Relaxed structures from a DFT study of H2 adsorbed on Mo(110) precovered with 2.9 (CH3)3CN per nm²

They can include metastable forms and reference structures, such as a clean host or a free molecule. Learned potentials proposed many of the starting structures, and made any amorphous part.

A slab (C20H47Mo100N5), relaxed in rev-vdW-DF2 with the first 50 atoms held:
172
Lattice="13.6343 0 0 -4.5448 12.8545 0 0 0 25" pbc="T T F"
Mo 0 0 6
Mo 2.727 0 6
Mo 5.454 0 6
Mo 8.181 0 6
Mo 10.907 0 6
Mo -0.909 2.571 6
Mo 1.818 2.571 6
Mo 4.545 2.571 6
Mo 7.272 2.571 6
Mo 9.998 2.571 6
Mo -1.818 5.142 6
Mo 0.909 5.142 6
Mo 3.636 5.142 6
Mo 6.363 5.142 6
Mo 9.089 5.142 6
Mo -2.727 7.713 6
Mo 0 7.713 6
Mo 2.727 7.713 6
Mo 5.454 7.713 6
Mo 8.181 7.713 6
Mo -3.636 10.284 6
Mo -0.909 10.284 6
Mo 1.818 10.284 6
Mo 4.545 10.284 6
Mo 7.272 10.284 6
Mo 0.909 1.286 8.226
Mo 3.636 1.286 8.226
Mo 6.363 1.286 8.226
Mo 9.089 1.286 8.226
Mo 11.816 1.286 8.226
Mo 0 3.856 8.226
Mo 2.727 3.856 8.226
Mo 5.454 3.856 8.226
Mo 8.181 3.856 8.226
Mo 10.907 3.856 8.226
Mo -0.909 6.427 8.226
Mo 1.818 6.427 8.226
Mo 4.545 6.427 8.226
Mo 7.272 6.427 8.226
Mo 9.999 6.427 8.226
Mo -1.818 8.998 8.226
Mo 0.909 8.998 8.226
Mo 3.636 8.998 8.226
Mo 6.363 8.998 8.226
Mo 9.089 8.998 8.226
Mo -2.727 11.569 8.226
Mo 0 11.569 8.226
Mo 2.727 11.569 8.226
Mo 5.454 11.569 8.226
Mo 8.181 11.569 8.226
Mo 10.917 0.013 10.404
Mo -0.904 2.557 10.419
Mo 4.568 2.57 10.444
Mo 6.363 5.129 10.448
Mo 9.1 5.161 10.448
Mo 2.739 7.7 10.396
Mo 9.997 10.281 10.394
Mo 0.899 12.843 10.443
Mo 0.005 -0.001 10.467
Mo 2.726 0.007 10.472
Mo 1.827 2.569 10.489
Mo 7.268 2.573 10.474
Mo 9.999 2.579 10.463
Mo -1.809 5.136 10.466
Mo 0.898 5.127 10.471
Mo 3.634 5.144 10.462
Mo 0.011 7.702 10.465
Mo 5.453 7.699 10.481
Mo 8.176 7.706 10.48
Mo 10.902 7.722 10.463
Mo -0.919 10.28 10.459
Mo 1.825 10.275 10.463
Mo 4.555 10.294 10.47
Mo 7.279 10.291 10.479
Mo 3.631 12.85 10.477
Mo 9.157 1.231 12.575
Mo 2.808 3.807 12.584
Mo 8.174 3.844 12.647
Mo 5.437 3.871 12.634
Mo 10.877 3.866 12.569
Mo 4.57 6.435 12.597
Mo 10.027 6.39 12.642
Mo -0.929 6.45 12.646
Mo 1.851 6.461 12.635
Mo -1.807 9.013 12.581
Mo 0.921 8.983 12.573
Mo 3.611 8.956 12.639
Mo 6.35 9.004 12.61
Mo 9.134 9.015 12.65
Mo -2.741 11.535 12.618
Mo 0.077 11.532 12.588
Mo 8.172 11.537 12.572
Mo 3.62 1.239 12.669
Mo 0.878 1.316 12.671
Mo 6.347 1.267 12.664
Mo 11.845 1.283 12.651
Mo 0.029 3.859 12.651
Mo 7.291 6.452 12.671
Mo 2.714 11.582 12.652
Mo 5.452 11.574 12.651
N 2.207 0.264 13.946
N 6.813 2.873 13.935
N 0.483 5.513 13.916
N 4.1 10.558 13.93
N 8.699 7.415 13.955
H 12.163 1.268 14.505
H 11.316 1.527 14.451
H 2.338 4.105 15.215
H -0.263 12.141 15.334
C 2.252 0.09 15.432
C 6.826 2.829 15.429
C 0.63 5.45 15.401
C 8.788 7.515 15.449
H 5.865 9.195 15.417
H 9.798 9.436 15.431
C 4.163 10.526 15.423
H -1.533 10.894 15.424
H -3.998 11.582 15.424
H 5.493 1.109 15.533
H -0.178 3.426 15.525
H 8.591 4.122 15.51
H 5.905 4.816 15.524
H 2.784 5.815 15.461
H 10.945 7.279 15.504
H 8.025 9.569 15.549
H 7.222 0.699 15.577
H 8.948 2.391 15.633
H 10.055 5.738 15.579
H 1.089 7.565 15.624
H 4.3 8.35 15.56
H 2.188 11.442 15.633
H 6.016 11.669 15.56
H 4.549 12.675 15.571
H 3.526 1.84 15.678
H 4.764 3.471 15.665
H -1.399 4.712 15.706
H -0.645 7.192 15.737
H 6.632 7.261 15.669
H 2.179 9.667 15.672
H 0.125 0.417 15.779
C 2.064 5.033 15.753
C -1.237 11.889 15.794
C 6.472 1.424 15.922
H 1.79 2.154 15.892
C 8.232 3.174 15.937
H 7.583 5.787 15.926
C 10.053 6.786 15.918
C 8.897 8.981 15.877
C 4.862 9.244 15.875
C 4.977 11.727 15.929
C -3.664 12.49 15.949
C 5.769 3.814 15.952
C -0.367 4.424 15.96
C 0.359 6.833 16.006
C 2.739 10.559 15.993
C 2.592 1.43 16.088
C 7.565 6.867 16.095
H 2.169 4.84 16.833
H -1.095 11.832 16.885
H 6.437 1.395 17.024
H 8.246 3.253 17.036
H 10.122 6.798 17.018
H 8.98 9.057 16.974
H 4.986 9.224 16.97
H 5 11.744 17.031
H -3.614 12.276 17.029
H 5.811 3.886 17.052
H -0.278 4.349 17.055
H 0.437 6.794 17.105
H 2.764 10.586 17.094
H 2.705 1.315 17.178
H 7.56 7.043 17.184

A slab (C20H47Mo100N5), relaxed in rev-vdW-DF2 with the first 50 atoms held:
172
Lattice="13.6343 0 0 -4.5448 12.8545 0 0 0 25" pbc="T T F"
Mo 0 0 6
Mo 2.727 0 6
Mo 5.454 0 6
Mo 8.181 0 6
Mo 10.907 0 6
Mo -0.909 2.571 6
Mo 1.818 2.571 6
Mo 4.545 2.571 6
Mo 7.272 2.571 6
Mo 9.998 2.571 6
Mo -1.818 5.142 6
Mo 0.909 5.142 6
Mo 3.636 5.142 6
Mo 6.363 5.142 6
Mo 9.089 5.142 6
Mo -2.727 7.713 6
Mo 0 7.713 6
Mo 2.727 7.713 6
Mo 5.454 7.713 6
Mo 8.181 7.713 6
Mo -3.636 10.284 6
Mo -0.909 10.284 6
Mo 1.818 10.284 6
Mo 4.545 10.284 6
Mo 7.272 10.284 6
Mo 0.909 1.286 8.226
Mo 3.636 1.286 8.226
Mo 6.363 1.286 8.226
Mo 9.089 1.286 8.226
Mo 11.816 1.286 8.226
Mo 0 3.856 8.226
Mo 2.727 3.856 8.226
Mo 5.454 3.856 8.226
Mo 8.181 3.856 8.226
Mo 10.907 3.856 8.226
Mo -0.909 6.427 8.226
Mo 1.818 6.427 8.226
Mo 4.545 6.427 8.226
Mo 7.272 6.427 8.226
Mo 9.999 6.427 8.226
Mo -1.818 8.998 8.226
Mo 0.909 8.998 8.226
Mo 3.636 8.998 8.226
Mo 6.363 8.998 8.226
Mo 9.089 8.998 8.226
Mo -2.727 11.569 8.226
Mo 0 11.569 8.226
Mo 2.727 11.569 8.226
Mo 5.454 11.569 8.226
Mo 8.181 11.569 8.226
Mo 10.903 0.021 10.412
Mo -0.903 2.555 10.418
Mo 4.569 2.574 10.442
Mo 6.363 5.139 10.445
Mo 9.09 5.173 10.441
Mo 2.727 7.706 10.385
Mo 9.988 10.278 10.394
Mo 0.883 12.848 10.438
Mo 0.002 0 10.469
Mo 2.721 0.009 10.471
Mo 8.173 0.005 10.487
Mo 1.824 2.565 10.491
Mo 7.278 2.571 10.469
Mo 9.996 2.576 10.467
Mo -1.808 5.136 10.461
Mo 0.899 5.123 10.47
Mo 3.639 5.144 10.465
Mo -2.731 7.722 10.464
Mo 0.008 7.702 10.465
Mo 5.455 7.711 10.487
Mo 8.173 7.709 10.485
Mo -0.928 10.281 10.46
Mo 1.817 10.279 10.462
Mo 4.563 10.297 10.472
Mo 7.271 10.288 10.483
Mo 11.814 1.289 12.644
Mo 2.793 3.812 12.592
Mo 5.41 3.909 12.602
Mo 8.171 3.865 12.621
Mo 10.898 3.869 12.551
Mo 4.558 6.439 12.585
Mo 10.036 6.391 12.634
Mo 1.83 6.472 12.629
Mo 3.595 8.938 12.623
Mo -1.814 9.017 12.572
Mo 0.917 8.988 12.575
Mo -2.751 11.539 12.623
Mo 0.053 11.546 12.592
Mo 8.181 11.541 12.555
Mo 2.664 11.598 12.602
Mo 5.424 11.602 12.65
Mo 0.893 1.308 12.677
Mo 3.642 1.275 12.678
Mo 6.346 1.288 12.656
Mo 9.106 1.265 12.677
Mo 0.028 3.852 12.656
Mo -0.927 6.443 12.652
Mo 7.289 6.459 12.692
Mo 6.305 9.044 12.69
Mo 9.099 9.01 12.651
N 2.281 0.244 13.947
N 7.691 2.272 13.941
N 0.508 5.492 13.922
N 4.816 10.027 13.93
N 8.736 7.386 13.958
H 11.352 1.318 14.474
H 12.237 1.259 14.481
H 2.821 11.429 15.038
H 2.433 4.152 15.217
H 6.507 4.361 15.158
H 5.429 2.95 15.319
H -0.228 11.956 15.301
C 2.371 0.081 15.432
C 7.537 2.446 15.417
C 0.668 5.426 15.405
C 8.823 7.484 15.449
H 2.435 9.713 15.362
C 4.572 10.163 15.402
H -1.605 10.82 15.403
H -0.037 3.365 15.532
H 9.177 3.893 15.471
H 2.805 5.879 15.452
H -2.651 7.694 15.505
H 7.696 9.35 15.493
H 9.458 9.56 15.478
H -4.004 11.748 15.517
H 5.301 12.217 15.462
H 6.314 0.655 15.64
H 3.884 1.629 15.647
H 10.424 6.001 15.56
H 6.773 6.749 15.641
H 1.029 7.56 15.639
C 3.106 10.54 15.641
C 6.367 3.403 15.685
H -1.323 4.586 15.712
H 4.201 8.037 15.677
H 0.299 0.628 15.83
C 2.119 5.07 15.751
H -0.684 7.101 15.759
H 6.549 11.005 15.816
C -1.218 11.784 15.771
H 8.054 0.407 15.948
H 2.208 2.203 15.853
H 9.652 2.236 15.879
H 8.033 5.535 15.943
C 10.21 7.025 15.912
C 8.639 8.94 15.88
C 8.852 2.984 16.001
C -0.278 4.352 15.965
C 0.337 6.792 16.02
H 5.88 8.526 16.002
C 5.49 11.255 15.971
C -3.566 12.634 16.003
C 7.219 1.104 16.082
C 2.896 1.373 16.061
C 7.765 6.585 16.091
C 4.834 8.829 16.109
H 2.929 10.803 16.697
H 6.248 3.614 16.761
H 2.237 4.888 16.832
H -1.064 11.711 16.86
H 10.272 7.038 17.012
H 8.642 9.03 16.98
H 8.742 3.212 17.073
H -0.186 4.283 17.061
H 0.423 6.749 17.118
H 5.316 11.39 17.051
H -3.504 12.449 17.088
H 7.05 1.244 17.162
H 2.994 1.262 17.153
H 7.696 6.772 17.176
H 4.608 8.917 17.184

A slab (C20H47Mo100N5), relaxed in rev-vdW-DF2 with the first 50 atoms held:
172
Lattice="13.6343 0 0 -4.5448 12.8545 0 0 0 25" pbc="T T F"
Mo 0 0 6
Mo 2.727 0 6
Mo 5.454 0 6
Mo 8.181 0 6
Mo 10.907 0 6
Mo -0.909 2.571 6
Mo 1.818 2.571 6
Mo 4.545 2.571 6
Mo 7.272 2.571 6
Mo 9.998 2.571 6
Mo -1.818 5.142 6
Mo 0.909 5.142 6
Mo 3.636 5.142 6
Mo 6.363 5.142 6
Mo 9.089 5.142 6
Mo -2.727 7.713 6
Mo 0 7.713 6
Mo 2.727 7.713 6
Mo 5.454 7.713 6
Mo 8.181 7.713 6
Mo -3.636 10.284 6
Mo -0.909 10.284 6
Mo 1.818 10.284 6
Mo 4.545 10.284 6
Mo 7.272 10.284 6
Mo 0.909 1.286 8.226
Mo 3.636 1.286 8.226
Mo 6.363 1.286 8.226
Mo 9.089 1.286 8.226
Mo 11.816 1.286 8.226
Mo 0 3.856 8.226
Mo 2.727 3.856 8.226
Mo 5.454 3.856 8.226
Mo 8.181 3.856 8.226
Mo 10.907 3.856 8.226
Mo -0.909 6.427 8.226
Mo 1.818 6.427 8.226
Mo 4.545 6.427 8.226
Mo 7.272 6.427 8.226
Mo 9.999 6.427 8.226
Mo -1.818 8.998 8.226
Mo 0.909 8.998 8.226
Mo 3.636 8.998 8.226
Mo 6.363 8.998 8.226
Mo 9.089 8.998 8.226
Mo -2.727 11.569 8.226
Mo 0 11.569 8.226
Mo 2.727 11.569 8.226
Mo 5.454 11.569 8.226
Mo 8.181 11.569 8.226
Mo 10.003 2.545 10.444
Mo -0.902 2.583 10.447
Mo 4.543 2.57 10.388
Mo 0.911 5.139 10.444
Mo 0.031 7.719 10.441
Mo 8.2 7.714 10.41
Mo 4.554 10.265 10.395
Mo 9.977 10.279 10.409
Mo -0.002 0.006 10.487
Mo 5.444 0.005 10.469
Mo 10.909 0.004 10.47
Mo 1.825 2.572 10.467
Mo 7.267 2.569 10.464
Mo -1.816 5.143 10.471
Mo 3.636 5.142 10.49
Mo 9.097 5.13 10.489
Mo 6.37 5.162 10.473
Mo -2.719 7.711 10.464
Mo 2.726 7.707 10.483
Mo 5.46 7.712 10.482
Mo -0.918 10.289 10.46
Mo 1.828 10.285 10.464
Mo 7.271 10.281 10.461
Mo -1.829 12.842 10.466
Mo 3.643 12.839 10.462
Mo -1.802 8.999 12.548
Mo 0.837 1.322 12.627
Mo 3.672 1.31 12.631
Mo 6.365 1.283 12.579
Mo 0.078 3.827 12.597
Mo 5.419 3.794 12.627
Mo 8.247 3.788 12.602
Mo 2.744 3.86 12.591
Mo -0.883 6.418 12.618
Mo 7.308 6.405 12.643
Mo 0.868 9.025 12.63
Mo 3.653 9.005 12.646
Mo 6.338 9.003 12.566
Mo 9.092 8.975 12.649
Mo 5.433 11.539 12.611
Mo 8.262 11.529 12.614
Mo -2.737 11.58 12.639
Mo 2.73 11.578 12.563
Mo 9.094 1.297 12.651
Mo 11.824 1.285 12.674
Mo 10.932 3.872 12.661
Mo 4.602 6.393 12.687
Mo 1.841 6.452 12.694
Mo 9.966 6.452 12.67
Mo 0.018 11.563 12.656
N 10.463 0.244 13.929
N 6.005 5.335 13.928
N 11.369 5.496 13.942
N -1.387 12.587 13.92
N 2.237 8.13 13.955
H 9.268 8.597 14.483
H 8.773 9.341 14.47
H 8.053 4.006 15.006
H 1.047 0.762 15.234
H 0.059 4.96 15.203
H 6.605 3.004 15.344
H -1.046 7.444 15.322
C 10.519 0.087 15.416
H 2.396 1.925 15.439
C 6.232 5.154 15.396
C 11.584 5.499 15.422
H 7.848 6.616 15.414
C 2.307 8.246 15.446
H 6.113 10.754 15.377
H 7.688 11.595 15.361
C -1.539 12.677 15.404
H -1.034 3.577 15.455
H 4.432 7.794 15.483
H 4.065 9.531 15.459
H 1.762 10.354 15.507
H -3.075 11.131 15.509
H 12.355 1.232 15.633
C 7.129 3.932 15.619
H 2.322 6.07 15.631
H 0.37 9.244 15.574
H 3.951 12.131 15.561
H 8.582 1.048 15.711
H 4.748 1.103 15.668
H 4.393 4.025 15.684
H -1.41 10.514 15.668
C 2.013 0.941 15.751
H 10.861 2.197 15.759
H 10.095 3.947 15.75
C -0.836 4.618 15.751
H 6.271 7.295 15.849
H 10.874 7.529 15.754
C 6.663 11.621 15.779
H 0.562 12.219 15.777
C -1.84 6.944 15.901
C 3.743 8.558 15.87
C 1.406 9.395 15.915
C -2.08 11.343 15.94
C 4.368 0.137 16.038
C 9.09 0.106 15.979
C 11.323 1.238 16.022
H 9.492 5.602 15.972
H 4.239 5.764 16.028
C 6.912 6.411 15.961
H 0.752 6.826 15.952
C 4.905 4.9 16.117
C 10.352 4.943 16.135
C 1.83 6.941 16.09
H 7.455 3.86 16.671
H 1.809 0.968 16.834
H -0.607 4.634 16.83
H 6.74 11.513 16.874
H 7.149 6.282 17.029
H -1.572 6.967 16.97
H 3.831 8.596 16.968
H 1.405 9.457 17.017
H -2.177 11.377 17.037
H 9.108 0.014 17.076
H 4.28 0.186 17.135
H 11.363 1.155 17.121
H 5.084 4.712 17.188
H 10.536 4.867 17.219
H 2.04 6.937 17.172

A slab (C20H47Mo100N5), relaxed in rev-vdW-DF2 with the first 50 atoms held:
172
Lattice="13.6343 0 0 -4.5448 12.8545 0 0 0 25" pbc="T T F"
Mo 0 0 6
Mo 2.727 0 6
Mo 5.454 0 6
Mo 8.181 0 6
Mo 10.907 0 6
Mo -0.909 2.571 6
Mo 1.818 2.571 6
Mo 4.545 2.571 6
Mo 7.272 2.571 6
Mo 9.998 2.571 6
Mo -1.818 5.142 6
Mo 0.909 5.142 6
Mo 3.636 5.142 6
Mo 6.363 5.142 6
Mo 9.089 5.142 6
Mo -2.727 7.713 6
Mo 0 7.713 6
Mo 2.727 7.713 6
Mo 5.454 7.713 6
Mo 8.181 7.713 6
Mo -3.636 10.284 6
Mo -0.909 10.284 6
Mo 1.818 10.284 6
Mo 4.545 10.284 6
Mo 7.272 10.284 6
Mo 0.909 1.286 8.226
Mo 3.636 1.286 8.226
Mo 6.363 1.286 8.226
Mo 9.089 1.286 8.226
Mo 11.816 1.286 8.226
Mo 0 3.856 8.226
Mo 2.727 3.856 8.226
Mo 5.454 3.856 8.226
Mo 8.181 3.856 8.226
Mo 10.907 3.856 8.226
Mo -0.909 6.427 8.226
Mo 1.818 6.427 8.226
Mo 4.545 6.427 8.226
Mo 7.272 6.427 8.226
Mo 9.999 6.427 8.226
Mo -1.818 8.998 8.226
Mo 0.909 8.998 8.226
Mo 3.636 8.998 8.226
Mo 6.363 8.998 8.226
Mo 9.089 8.998 8.226
Mo -2.727 11.569 8.226
Mo 0 11.569 8.226
Mo 2.727 11.569 8.226
Mo 5.454 11.569 8.226
Mo 8.181 11.569 8.226
Mo 1.827 2.548 10.431
Mo 4.535 2.59 10.442
Mo 9.987 2.57 10.377
Mo 6.359 5.14 10.444
Mo 0.025 7.721 10.421
Mo 5.487 7.723 10.446
Mo 1.804 10.278 10.43
Mo 9.996 10.27 10.406
Mo 2.739 -0.001 10.47
Mo 5.45 -0.001 10.488
Mo 10.892 0.007 10.46
Mo 7.269 2.575 10.463
Mo 12.716 2.57 10.459
Mo 0.914 5.137 10.486
Mo 3.636 5.146 10.47
Mo 9.085 5.141 10.483
Mo -1.818 5.157 10.462
Mo -2.719 7.71 10.479
Mo 2.742 7.708 10.463
Mo 8.182 7.701 10.484
Mo -0.915 10.29 10.464
Mo 4.538 10.292 10.458
Mo 7.283 10.284 10.471
Mo 3.627 12.845 10.463
Mo 9.09 12.835 10.464
Mo 0.878 1.342 12.602
Mo 6.298 1.34 12.585
Mo 9.116 1.304 12.627
Mo 11.774 1.311 12.577
Mo 0.029 3.822 12.594
Mo 5.506 3.829 12.603
Mo 10.86 3.803 12.616
Mo 8.182 3.879 12.579
Mo 4.55 6.418 12.626
Mo -1.785 8.966 12.561
Mo 0.925 8.991 12.569
Mo 3.626 8.991 12.562
Mo 6.312 9.022 12.625
Mo 5.468 11.555 12.648
Mo 8.195 11.595 12.611
Mo 3.603 1.25 12.688
Mo 2.726 3.82 12.659
Mo -0.854 6.412 12.663
Mo 1.795 6.437 12.67
Mo 10.077 6.388 12.688
Mo 7.305 6.466 12.687
Mo 9.123 8.994 12.668
Mo -2.698 11.505 12.653
Mo 0.06 11.534 12.669
Mo 2.718 11.592 12.666
H 13.066 0.424 13.691
H 9.449 10.715 13.758
N 11.496 5.305 13.932
N 3.204 5.424 13.934
N 4.108 12.595 13.931
N 7.673 8.129 13.955
N -1.372 12.472 13.968
H -0.174 3.875 15.041
H 6.783 1.14 15.238
H 5.55 4.985 15.155
H 11.969 2.938 15.345
H 1.516 1.166 15.425
H 4.566 3.514 15.37
C 11.681 5.103 15.405
C 3.402 5.341 15.414
C 7.731 8.229 15.449
C 4.016 12.732 15.415
H 8.301 2.046 15.453
H -0.274 6.493 15.512
H 4.207 7.378 15.48
H 9.853 7.73 15.454
H -2.112 10.362 15.524
H 7.279 10.351 15.503
H -3.694 12.366 15.524
C -1.507 12.46 15.459
H 10.463 0.923 15.604
H 2.129 3.585 15.623
C -1.11 3.843 15.637
H 9.809 4.019 15.641
H 7.681 6.053 15.647
H 5.835 9.304 15.574
H 9.516 9.466 15.611
H 2.316 11.37 15.579
H 4.078 1.503 15.691
C 4.692 4.559 15.7
H -0.363 10.617 15.704
H 6.05 12.01 15.741
H 5.124 0.065 15.814
C 7.757 1.138 15.762
H 6.111 6.859 15.846
H 2.477 7.264 15.832
H 3.9 10.581 15.753
C 1.668 0.163 15.867
H 1.303 5.14 15.921
H -1.842 7.239 15.864
C 9.173 8.464 15.909
C 6.878 9.412 15.916
C 9.971 0.021 16.003
H 9.678 5.761 15.97
C -1.246 6.327 16.006
C 3.447 6.765 15.99
C -1.353 11.021 15.973
C 3.329 11.49 15.999
C 4.139 0.472 16.073
C 2.239 4.59 16.065
C 10.325 4.885 16.086
C 7.18 6.942 16.063
H -0.812 3.751 16.694
H 7.558 1.197 16.845
H 4.935 4.552 16.775
H 1.601 0.261 16.963
H 9.25 8.385 17.006
H 6.881 9.479 17.016
H 9.921 0.1 17.102
H 2.416 4.478 17.147
H -1.073 6.185 17.085
H 3.666 6.745 17.069
H -1.462 10.991 17.069
H 3.246 11.569 17.095
H 4.046 0.498 17.171
H 10.466 4.699 17.163
H 7.311 6.941 17.158

A slab (C20H47Mo100N5), relaxed in rev-vdW-DF2 with the first 50 atoms held:
172
Lattice="13.6343 0 0 -4.5448 12.8545 0 0 0 25" pbc="T T F"
Mo 0 0 6
Mo 2.727 0 6
Mo 5.454 0 6
Mo 8.181 0 6
Mo 10.907 0 6
Mo -0.909 2.571 6
Mo 1.818 2.571 6
Mo 4.545 2.571 6
Mo 7.272 2.571 6
Mo 9.998 2.571 6
Mo -1.818 5.142 6
Mo 0.909 5.142 6
Mo 3.636 5.142 6
Mo 6.363 5.142 6
Mo 9.089 5.142 6
Mo -2.727 7.713 6
Mo 0 7.713 6
Mo 2.727 7.713 6
Mo 5.454 7.713 6
Mo 8.181 7.713 6
Mo -3.636 10.284 6
Mo -0.909 10.284 6
Mo 1.818 10.284 6
Mo 4.545 10.284 6
Mo 7.272 10.284 6
Mo 0.909 1.286 8.226
Mo 3.636 1.286 8.226
Mo 6.363 1.286 8.226
Mo 9.089 1.286 8.226
Mo 11.816 1.286 8.226
Mo 0 3.856 8.226
Mo 2.727 3.856 8.226
Mo 5.454 3.856 8.226
Mo 8.181 3.856 8.226
Mo 10.907 3.856 8.226
Mo -0.909 6.427 8.226
Mo 1.818 6.427 8.226
Mo 4.545 6.427 8.226
Mo 7.272 6.427 8.226
Mo 9.999 6.427 8.226
Mo -1.818 8.998 8.226
Mo 0.909 8.998 8.226
Mo 3.636 8.998 8.226
Mo 6.363 8.998 8.226
Mo 9.089 8.998 8.226
Mo -2.727 11.569 8.226
Mo 0 11.569 8.226
Mo 2.727 11.569 8.226
Mo 5.454 11.569 8.226
Mo 8.181 11.569 8.226
Mo 0.016 0.006 10.43
Mo 5.456 0.013 10.398
Mo 1.796 2.563 10.425
Mo 9.97 2.559 10.445
Mo 9.092 5.142 10.446
Mo -0.003 7.736 10.437
Mo 5.46 7.715 10.382
Mo 10.913 7.692 10.443
Mo 8.172 0 10.466
Mo 4.539 2.571 10.482
Mo 7.271 2.579 10.487
Mo 12.712 2.575 10.464
Mo 0.905 5.144 10.486
Mo 3.634 5.126 10.466
Mo 6.366 5.142 10.485
Mo 11.816 5.136 10.467
Mo 2.731 7.715 10.462
Mo 8.18 7.709 10.464
Mo -3.632 10.283 10.489
Mo -0.918 10.285 10.468
Mo 1.814 10.303 10.459
Mo 4.557 10.28 10.463
Mo 7.281 10.295 10.465
Mo -1.809 12.849 10.465
Mo 6.372 12.847 10.461
Mo 0.903 1.287 12.564
Mo 3.637 1.294 12.562
Mo 6.349 1.272 12.649
Mo 9.143 1.263 12.632
Mo 11.827 1.288 12.563
Mo 10.902 3.861 12.626
Mo 7.265 6.41 12.581
Mo 1.775 6.476 12.603
Mo 4.584 6.482 12.617
Mo 9.94 6.452 12.598
Mo 0.943 8.954 12.587
Mo 3.647 8.994 12.573
Mo 6.329 8.978 12.623
Mo 9.149 8.95 12.592
Mo 0.014 11.599 12.627
Mo 2.708 11.557 12.57
Mo 0.032 3.84 12.669
Mo 8.158 3.827 12.69
Mo 2.681 3.868 12.662
Mo 5.386 3.898 12.689
Mo -0.916 6.442 12.659
Mo -1.804 9.001 12.682
Mo 8.194 11.548 12.667
Mo -2.766 11.589 12.663
Mo 5.436 11.58 12.656
N -1.387 4.844 13.939
N 3.962 4.974 13.934
N 6.81 10.544 13.928
N -1.314 10.639 13.943
N 7.766 2.147 13.951
H 1.99 6.4 15.047
H 9.889 5.241 15.174
H 8.697 9.155 15.22
C 7.697 2.026 15.442
C -1.592 4.92 15.418
C 3.767 5.166 15.407
H 10.849 6.732 15.351
H 3.484 7.331 15.36
H 7.187 8.238 15.445
H 0.491 9.218 15.381
C 6.916 10.406 15.412
C -1.157 10.646 15.432
H 1.015 10.925 15.422
H 5.927 0.763 15.459
H 5.57 2.502 15.486
H 11.224 2.891 15.482
H 2.08 3.783 15.493
H -0.734 12.787 15.524
H 3.645 12.767 15.49
H 9.614 0.985 15.551
H 7.733 4.202 15.646
C 2.925 6.426 15.645
H -0.322 6.679 15.637
H 5.017 9.36 15.622
H 8.625 11.756 15.567
C 10.745 5.691 15.703
H 5.648 6.231 15.659
H -2.005 8.656 15.66
H -2.455 12.38 15.702
H 7.046 12.559 15.741
H -0.675 2.989 15.821
H 3.642 3.026 15.848
C 7.727 9.149 15.751
H -3.184 9.983 15.83
C 0.266 10.215 15.809
H 4.888 11.129 15.76
C 8.575 0.859 15.901
C 6.256 1.734 15.868
H 9.289 3.398 15.943
H 0.504 5.126 15.937
C 11.995 3.495 15.988
C 3.05 3.941 15.994
H 5.756 4.487 15.986
C 5.513 10.262 16.016
C 7.611 11.647 15.99
C -1.434 12.059 15.965
C 8.208 3.313 16.091
C 5.119 5.37 16.099
C -0.434 5.674 16.077
C -2.158 9.671 16.058
H 2.624 6.511 16.702
H 10.513 5.714 16.78
H 7.935 9.091 16.832
H 0.375 10.148 16.903
H 8.582 0.791 17.001
H 6.171 1.694 16.967
H 11.785 3.511 17.07
H 2.871 4.074 17.073
H 5.574 10.184 17.113
H 7.695 11.571 17.086
H -1.327 12.084 17.062
H 8.008 3.311 17.175
H 4.972 5.555 17.175
H -0.617 5.783 17.158
H -2.034 9.638 17.153
H 2.856 11.105 17.854
H 2.676 11.259 18.567
